Relaxed surfaces of Bi2Nb2Li2O9 (P-3c1)

Miller indices refer to the conventional cell with roughly a = 5.2 Å, c = 17.4 Å. A slab's termination, or an adsorbate's site, needn't be the most stable one. Unless it was free, the lattice is the bulk crystal's, which may come from another functional.

A (0001) slab (4 Bi, 4 Li, 4 Nb and 18 O atoms), relaxed in r2SCAN:
30
Lattice="5.1745 0 0 -2.5873 4.4813 0 0 0 30.2678" pbc="T T F"
Bi 0 2.988 7.391
O 1.758 0.114 8.381
O 4.197 1.465 8.381
O 1.807 2.902 8.381
Li 0 0 9.261
Nb 2.587 1.494 9.562
O 3.34 0.001 10.635
O 0.918 1.588 10.635
O 3.503 2.892 10.635
Nb 0 2.988 11.704
Li 0 0 12.02
O -0.771 1.58 12.891
O 1.604 3.024 12.891
O -0.834 4.359 12.891
Bi 2.587 1.494 13.878
Bi 0 2.988 16.39
O 3.421 0.123 17.377
O 0.983 1.457 17.377
O 3.358 2.901 17.377
Li 0 0 18.248
Nb 2.587 1.494 18.564
O -0.916 1.589 19.633
O 1.669 2.893 19.633
O -0.753 4.48 19.633
Nb 0 2.988 20.706
Li 0 0 21.007
O 0.78 1.579 21.886
O -1.61 3.016 21.886
O 0.829 4.367 21.886
Bi 2.587 1.494 22.877
